Relaxed structures: P63/mmc Zr2InN(0001) on P6/mmm Li3N(11-20)

8 cells of Zr2InN(0001) on 3 of Li3N(11-20), with [11-20] along [1-100]; the film is strained by +1.6% and −4.8% in the plane and +1.2% along its normal. The learned potential PET-MAD placed the film on the substrate, for up to three pairs of terminations. DFT then relaxed up to 6 Å on each side of the interface, with the rest of the substrate held and the rest of the film rigid, and the same atoms of each slab alone.

The interface (16 In, 117 Li, 55 N and 32 Zr atoms), relaxed in r2SCAN+rVV10:
220
Lattice="0 6.2538 0 -11.5595 0 0 0 0 50.4" pbc="T T F"
Li -9.633 1.849 6.813
Li -5.78 1.849 6.813
Li -1.927 1.849 6.813
Li -9.642 4.396 6.81
Li -5.788 4.396 6.81
Li -1.935 4.396 6.81
Li -7.714 6.25 6.761
Li -3.861 6.25 6.761
Li -0.008 6.25 6.761
N -9.645 6.251 7.046
N -5.791 6.251 7.046
N -1.938 6.251 7.046
N -9.639 3.124 8.511
Li -7.713 3.122 8.542
N -5.785 3.124 8.511
Li -3.86 3.122 8.542
N -1.932 3.124 8.511
Li -0.006 3.122 8.542
Li -9.651 1.026 8.692
Li -5.798 1.026 8.692
Li -1.945 1.026 8.692
Li -9.633 5.22 8.693
Li -5.78 5.22 8.693
Li -1.927 5.22 8.693
Li -9.629 2.086 10.437
Li -5.775 2.086 10.437
Li -1.922 2.086 10.437
Li -9.642 4.163 10.438
Li -5.788 4.163 10.438
Li -1.935 4.163 10.438
Li -7.711 6.25 10.448
Li -3.858 6.25 10.448
Li -0.005 6.25 10.448
N -9.639 0 10.477
N -5.786 0 10.477
N -1.933 0 10.477
Li -9.633 1.042 12.217
Li -5.78 1.042 12.217
Li -1.927 1.042 12.217
N -9.633 3.127 12.217
Li -7.706 3.127 12.217
N -5.78 3.127 12.217
Li -3.853 3.127 12.217
N -1.927 3.127 12.217
Li 0 3.127 12.217
Li -9.633 5.212 12.217
Li -5.78 5.212 12.217
Li -1.927 5.212 12.217
N -9.633 0 14.023
Li -7.706 0 14.023
N -5.78 0 14.023
Li -3.853 0 14.023
N -1.927 0 14.023
Li 0 0 14.023
Li -9.633 2.085 14.023
Li -5.78 2.085 14.023
Li -1.927 2.085 14.023
Li -9.633 4.169 14.023
Li -5.78 4.169 14.023
Li -1.927 4.169 14.023
Li -9.633 1.042 15.828
Li -5.78 1.042 15.828
Li -1.927 1.042 15.828
N -9.633 3.127 15.828
Li -7.706 3.127 15.828
N -5.78 3.127 15.828
Li -3.853 3.127 15.828
N -1.927 3.127 15.828
Li 0 3.127 15.828
Li -9.633 5.212 15.828
Li -5.78 5.212 15.828
Li -1.927 5.212 15.828
N -9.633 0 17.633
Li -7.706 0 17.633
N -5.78 0 17.633
Li -3.853 0 17.633
N -1.927 0 17.633
Li 0 0 17.633
Li -9.633 2.085 17.633
Li -5.78 2.085 17.633
Li -1.927 2.085 17.633
Li -9.633 4.169 17.633
Li -5.78 4.169 17.633
Li -1.927 4.169 17.633
Li -9.633 1.042 19.438
Li -5.78 1.042 19.438
Li -1.927 1.042 19.438
N -9.633 3.127 19.438
Li -7.706 3.127 19.438
N -5.78 3.127 19.438
Li -3.853 3.127 19.438
N -1.927 3.127 19.438
Li 0 3.127 19.438
Li -9.633 5.212 19.438
Li -5.78 5.212 19.438
Li -1.927 5.212 19.438
N -9.633 0 21.244
Li -7.706 0 21.244
N -5.78 0 21.244
Li -3.853 0 21.244
N -1.927 0 21.244
Li 0 0 21.244
Li -9.633 2.085 21.244
Li -5.78 2.085 21.244
Li -1.927 2.085 21.244
Li -9.633 4.169 21.244
Li -5.78 4.169 21.244
Li -1.927 4.169 21.244
Li -9.633 1.042 23.049
Li -5.78 1.042 23.049
Li -1.927 1.042 23.049
N -9.633 3.127 23.049
Li -7.706 3.127 23.049
N -5.78 3.127 23.049
Li -3.853 3.127 23.049
N -1.927 3.127 23.049
Li 0 3.127 23.049
Li -9.633 5.212 23.049
Li -5.78 5.212 23.049
Li -1.927 5.212 23.049
Li -9.544 2.07 24.808
Li -5.777 2.069 24.792
Li -9.638 4.165 24.822
Li -5.893 4.154 24.8
Li -2.072 4.153 24.823
Li -11.544 0.001 24.931
Li -1.804 2.05 24.856
N -9.632 6.227 24.875
N -5.782 6.229 24.882
N -1.917 6.245 24.891
Li -7.716 6.207 24.993
Li -3.85 6.235 24.951
Li -3.858 2.983 26.448
Li -11.541 3.062 26.52
N -9.63 3.06 26.534
N -5.766 3.074 26.531
Li -9.692 1.121 26.628
Li -5.875 1.112 26.607
Li -5.562 5.02 26.642
Li -1.627 5.075 26.604
Li -2.159 1.132 26.733
Li -7.706 3.14 26.669
N -1.953 3.124 26.668
Li -9.669 4.984 26.755
Li -3.034 4.237 28.444
Li -5.511 3.05 28.462
Li -1.234 2.69 28.587
Li -9.682 3.043 28.594
Li -7.272 4.989 29.034
Li -9.915 0.041 29.14
Li -4.749 0.14 29.101
Li -7.55 1.373 29.135
Li -1.041 6.203 29.098
N -9.302 1.607 30.124
N -6.461 0.069 30.169
N -1.502 1.553 30.19
Zr -11.202 1.565 31.262
Zr -2.533 0.039 31.416
Zr -8.426 3.09 31.445
Zr -2.507 3.069 31.377
Zr -5.477 4.747 31.408
Zr -8.307 0.044 31.452
Zr -5.505 1.535 31.476
Zr -11.192 4.706 31.549
N -0.644 0.019 32.707
N -3.502 1.567 32.672
N -6.41 3.145 32.729
N -0.661 3.11 32.682
N -3.523 4.685 32.687
N -9.281 4.704 32.753
N -6.379 0.004 32.864
N -9.253 1.576 32.879
Zr -4.47 3.134 33.939
Zr -10.273 0.004 33.989
Zr -4.442 0.001 33.983
Zr -7.348 1.587 34.012
Zr -1.576 1.566 33.971
Zr -10.298 3.139 33.983
Zr -7.389 4.683 33.973
Zr -1.617 4.69 33.973
In -8.391 0.006 36.473
In -2.611 0.006 36.473
In -11.281 1.57 36.473
In -5.501 1.57 36.473
In -8.391 3.133 36.473
In -2.611 3.133 36.473
In -11.281 4.697 36.473
In -5.501 4.697 36.473
Zr -10.273 0.007 38.962
Zr -4.493 0.007 38.962
Zr -7.383 1.57 38.962
Zr -1.603 1.57 38.962
Zr -10.273 3.134 38.962
Zr -4.493 3.134 38.962
Zr -7.383 4.697 38.962
Zr -1.603 4.697 38.962
N -6.418 0.007 40.247
N -0.638 0.007 40.247
N -9.308 1.57 40.247
N -3.528 1.57 40.247
N -6.418 3.133 40.247
N -0.638 3.133 40.247
N -9.308 4.697 40.247
N -3.528 4.697 40.247
Zr -8.341 0.007 41.496
Zr -2.562 0.007 41.496
Zr -11.231 1.571 41.496
Zr -5.452 1.571 41.496
Zr -8.341 3.134 41.496
Zr -2.562 3.134 41.496
Zr -11.231 4.698 41.496
Zr -5.452 4.698 41.496
In -7.342 1.556 44.023
In -1.563 1.556 44.023
In -10.232 3.119 44.023
In -4.452 3.119 44.023
In -7.342 4.683 44.023
In -1.563 4.683 44.023
In -10.232 6.246 44.023
In -4.452 6.246 44.023

The strained slab of P63/mmc Zr2InN(0001) alone (16 In, 16 N and 32 Zr atoms), relaxed in r2SCAN+rVV10:
64
Lattice="0 6.2538 0 -11.5595 0 0 0 0 25.6" pbc="T T F"
Zr -11.302 1.226 6.534
Zr -5.522 1.226 6.535
Zr -8.412 2.789 6.534
Zr -2.632 2.789 6.535
Zr -11.302 4.353 6.534
Zr -5.522 4.353 6.534
Zr -8.412 5.916 6.534
Zr -2.632 5.916 6.535
N -9.358 1.226 7.799
N -3.579 1.226 7.799
N -6.469 2.79 7.799
N -0.689 2.79 7.799
N -9.358 4.353 7.799
N -3.579 4.353 7.799
N -6.469 5.917 7.799
N -0.689 5.917 7.799
Zr -7.436 1.226 9.039
Zr -1.656 1.226 9.039
Zr -10.325 2.79 9.039
Zr -4.546 2.79 9.039
Zr -7.436 4.353 9.039
Zr -1.656 4.353 9.039
Zr -10.325 5.917 9.039
Zr -4.546 5.917 9.039
In -11.337 1.228 11.532
In -5.557 1.228 11.532
In -8.447 2.791 11.532
In -2.667 2.791 11.532
In -11.337 4.354 11.532
In -5.557 4.354 11.532
In -8.447 5.918 11.532
In -2.667 5.918 11.532
Zr -7.439 1.228 14.021
Zr -1.659 1.228 14.021
Zr -10.329 2.791 14.021
Zr -4.549 2.791 14.021
Zr -7.439 4.355 14.021
Zr -1.659 4.355 14.021
Zr -10.329 5.918 14.021
Zr -4.549 5.918 14.021
N -9.363 1.228 15.306
N -3.584 1.228 15.306
N -6.474 2.791 15.306
N -0.694 2.791 15.306
N -9.363 4.354 15.306
N -3.584 4.354 15.306
N -6.474 5.918 15.306
N -0.694 5.918 15.306
Zr -11.287 1.228 16.555
Zr -5.507 1.228 16.555
Zr -8.397 2.792 16.555
Zr -2.617 2.792 16.555
Zr -11.287 4.355 16.555
Zr -5.507 4.355 16.555
Zr -8.397 5.919 16.555
Zr -2.617 5.919 16.555
In -7.398 1.213 19.082
In -1.618 1.213 19.082
In -10.288 2.777 19.082
In -4.508 2.777 19.082
In -7.398 4.34 19.082
In -1.618 4.34 19.082
In -10.288 5.904 19.082
In -4.508 5.904 19.082

The interface (16 In, 117 Li, 55 N and 32 Zr atoms), relaxed in r2SCAN+rVV10:
220
Lattice="0 6.2538 0 -11.5595 0 0 0 0 50.4" pbc="T T F"
Li -9.633 1.849 7.013
Li -5.78 1.849 7.013
Li -1.927 1.849 7.013
Li -9.642 4.396 7.011
Li -5.788 4.396 7.011
Li -1.935 4.396 7.011
Li -7.714 6.25 6.961
Li -3.861 6.25 6.961
Li -0.008 6.25 6.961
N -9.645 6.251 7.247
N -5.791 6.251 7.247
N -1.938 6.251 7.247
N -9.639 3.124 8.712
Li -7.713 3.122 8.742
N -5.785 3.124 8.712
Li -3.86 3.122 8.742
N -1.932 3.124 8.712
Li -0.006 3.122 8.742
Li -9.651 1.026 8.893
Li -5.798 1.026 8.893
Li -1.945 1.026 8.893
Li -9.633 5.22 8.893
Li -5.78 5.22 8.893
Li -1.927 5.22 8.893
Li -9.629 2.086 10.637
Li -5.775 2.086 10.637
Li -1.922 2.086 10.637
Li -9.642 4.163 10.638
Li -5.788 4.163 10.638
Li -1.935 4.163 10.638
Li -7.711 6.25 10.648
Li -3.858 6.25 10.648
Li -0.005 6.25 10.648
N -9.639 0 10.677
N -5.786 0 10.677
N -1.933 0 10.677
Li -9.633 1.042 12.417
Li -5.78 1.042 12.417
Li -1.927 1.042 12.417
N -9.633 3.127 12.417
Li -7.706 3.127 12.417
N -5.78 3.127 12.417
Li -3.853 3.127 12.417
N -1.927 3.127 12.417
Li 0 3.127 12.417
Li -9.633 5.212 12.417
Li -5.78 5.212 12.417
Li -1.927 5.212 12.417
N -9.633 0 14.223
Li -7.706 0 14.223
N -5.78 0 14.223
Li -3.853 0 14.223
N -1.927 0 14.223
Li 0 0 14.223
Li -9.633 2.085 14.223
Li -5.78 2.085 14.223
Li -1.927 2.085 14.223
Li -9.633 4.169 14.223
Li -5.78 4.169 14.223
Li -1.927 4.169 14.223
Li -9.633 1.042 16.028
Li -5.78 1.042 16.028
Li -1.927 1.042 16.028
N -9.633 3.127 16.028
Li -7.706 3.127 16.028
N -5.78 3.127 16.028
Li -3.853 3.127 16.028
N -1.927 3.127 16.028
Li 0 3.127 16.028
Li -9.633 5.212 16.028
Li -5.78 5.212 16.028
Li -1.927 5.212 16.028
N -9.633 0 17.833
Li -7.706 0 17.833
N -5.78 0 17.833
Li -3.853 0 17.833
N -1.927 0 17.833
Li 0 0 17.833
Li -9.633 2.085 17.833
Li -5.78 2.085 17.833
Li -1.927 2.085 17.833
Li -9.633 4.169 17.833
Li -5.78 4.169 17.833
Li -1.927 4.169 17.833
Li -9.633 1.042 19.639
Li -5.78 1.042 19.639
Li -1.927 1.042 19.639
N -9.633 3.127 19.639
Li -7.706 3.127 19.639
N -5.78 3.127 19.639
Li -3.853 3.127 19.639
N -1.927 3.127 19.639
Li 0 3.127 19.639
Li -9.633 5.212 19.639
Li -5.78 5.212 19.639
Li -1.927 5.212 19.639
N -9.633 0 21.444
Li -7.706 0 21.444
N -5.78 0 21.444
Li -3.853 0 21.444
N -1.927 0 21.444
Li 0 0 21.444
Li -9.633 2.085 21.444
Li -5.78 2.085 21.444
Li -1.927 2.085 21.444
Li -9.633 4.169 21.444
Li -5.78 4.169 21.444
Li -1.927 4.169 21.444
Li -9.633 1.042 23.249
Li -5.78 1.042 23.249
Li -1.927 1.042 23.249
N -9.633 3.127 23.249
Li -7.706 3.127 23.249
N -5.78 3.127 23.249
Li -3.853 3.127 23.249
N -1.927 3.127 23.249
Li 0 3.127 23.249
Li -9.633 5.212 23.249
Li -5.78 5.212 23.249
Li -1.927 5.212 23.249
Li -0.015 0.013 25.034
Li -1.903 2.152 24.997
Li -9.636 4.128 25.024
Li -5.855 4.142 25.035
Li -1.967 4.254 25.049
Li -3.847 0.009 25.052
N -1.929 0.058 25.069
Li -9.562 2.049 25.066
Li -5.839 2.055 25.066
N -9.646 6.221 25.053
Li -7.717 6.229 25.109
N -5.781 6.225 25.069
N -1.96 3.246 26.712
Li -9.838 1.011 26.844
Li -2.056 1.216 26.835
Li -0.026 3.142 26.776
Li -3.87 3.204 26.764
Li -9.714 5.132 26.818
Li -5.678 5.161 26.835
Li -5.65 1.022 26.854
N -9.668 3.051 26.856
N -5.809 3.056 26.903
Li -7.752 3.09 26.956
Li -1.835 5.215 26.952
N -9.927 6.081 28.54
Li -0.271 0.153 28.619
Li -1.742 2.641 28.558
Li -9.878 4.095 28.638
N -5.431 6.138 28.563
N -2.142 0.594 28.654
Li -3.957 1.285 28.697
Li -5.763 4.125 28.663
Li -9.524 1.762 28.813
Li -6.274 1.818 28.809
Li -3.447 5.335 28.762
Li -7.824 5.929 28.777
In -2.023 0.865 30.81
In -10.302 5.9 30.762
In -5.226 6.059 30.792
In -7.727 4.136 30.945
In -10.863 2.806 31.008
In -4.719 2.875 30.986
In -1.986 4.128 31.044
In -7.832 1.268 31.078
Zr -9.647 1.174 33.449
Zr -3.847 1.172 33.388
Zr -9.622 4.291 33.434
Zr -6.756 5.849 33.428
Zr -0.923 5.839 33.369
Zr -6.728 2.731 33.497
Zr -0.981 2.706 33.5
Zr -3.853 4.328 33.462
N -11.555 1.148 34.717
N -5.749 1.152 34.705
N -8.671 2.73 34.716
N -2.911 2.734 34.712
N -11.558 4.288 34.708
N -5.756 4.306 34.714
N -8.659 5.859 34.713
N -2.846 5.873 34.697
Zr -7.685 1.166 35.982
Zr -1.905 1.166 35.982
Zr -10.575 2.73 35.982
Zr -4.795 2.73 35.982
Zr -7.685 4.293 35.982
Zr -1.905 4.293 35.982
Zr -10.575 5.856 35.982
Zr -4.795 5.856 35.982
In -9.563 1.163 38.473
In -3.783 1.163 38.473
In -6.673 2.727 38.473
In -0.893 2.727 38.473
In -9.563 4.29 38.473
In -3.783 4.29 38.473
In -6.673 5.854 38.473
In -0.893 5.854 38.473
Zr -7.708 1.159 40.961
Zr -1.928 1.159 40.961
Zr -10.598 2.723 40.961
Zr -4.818 2.723 40.961
Zr -7.708 4.286 40.961
Zr -1.928 4.286 40.961
Zr -10.598 5.85 40.961
Zr -4.818 5.85 40.961
N -11.557 1.159 42.181
N -5.777 1.159 42.181
N -8.667 2.723 42.181
N -2.888 2.723 42.181
N -11.557 4.286 42.181
N -5.777 4.286 42.181
N -8.667 5.849 42.181
N -2.888 5.849 42.181
Zr -9.602 1.16 43.489
Zr -3.822 1.16 43.489
Zr -6.712 2.724 43.489
Zr -0.932 2.724 43.489
Zr -9.602 4.287 43.489
Zr -3.822 4.287 43.489
Zr -6.712 5.851 43.489
Zr -0.932 5.851 43.489

The strained slab of P63/mmc Zr2InN(0001) alone (16 In, 16 N and 32 Zr atoms), relaxed in r2SCAN+rVV10:
64
Lattice="0 6.2538 0 -11.5595 0 0 0 0 25.6" pbc="T T F"
In -7.785 1.177 6.505
In -2.005 1.177 6.505
In -10.675 2.74 6.505
In -4.895 2.74 6.505
In -7.785 4.304 6.505
In -2.005 4.304 6.505
In -10.675 5.867 6.505
In -4.895 5.867 6.505
Zr -9.67 1.177 9.031
Zr -3.89 1.177 9.031
Zr -6.78 2.74 9.031
Zr -1 2.74 9.031
Zr -9.67 4.303 9.031
Zr -3.89 4.303 9.031
Zr -6.78 5.867 9.031
Zr -1 5.867 9.031
N -5.805 1.176 10.314
N -0.025 1.177 10.314
N -8.694 2.74 10.314
N -2.915 2.74 10.314
N -5.805 4.303 10.314
N -0.025 4.303 10.314
N -8.694 5.867 10.314
N -2.915 5.867 10.314
Zr -7.72 1.177 11.577
Zr -1.94 1.177 11.577
Zr -10.61 2.74 11.577
Zr -4.83 2.74 11.577
Zr -7.72 4.303 11.577
Zr -1.94 4.303 11.577
Zr -10.61 5.867 11.577
Zr -4.83 5.867 11.577
In -9.598 1.174 14.068
In -3.818 1.174 14.068
In -6.708 2.737 14.068
In -0.929 2.737 14.068
In -9.598 4.301 14.068
In -3.818 4.301 14.068
In -6.708 5.864 14.068
In -0.929 5.864 14.068
Zr -7.743 1.17 16.556
Zr -1.963 1.17 16.556
Zr -10.633 2.733 16.556
Zr -4.853 2.733 16.556
Zr -7.743 4.297 16.556
Zr -1.963 4.297 16.556
Zr -10.633 5.86 16.556
Zr -4.853 5.86 16.556
N -5.813 1.17 17.776
N -0.033 1.17 17.776
N -8.703 2.733 17.776
N -2.923 2.733 17.776
N -5.813 4.296 17.776
N -0.033 4.296 17.776
N -8.703 5.86 17.776
N -2.923 5.86 17.776
Zr -9.637 1.171 19.084
Zr -3.857 1.171 19.084
Zr -6.747 2.734 19.084
Zr -0.967 2.734 19.084
Zr -9.637 4.298 19.084
Zr -3.857 4.298 19.084
Zr -6.747 5.861 19.084
Zr -0.967 5.861 19.084
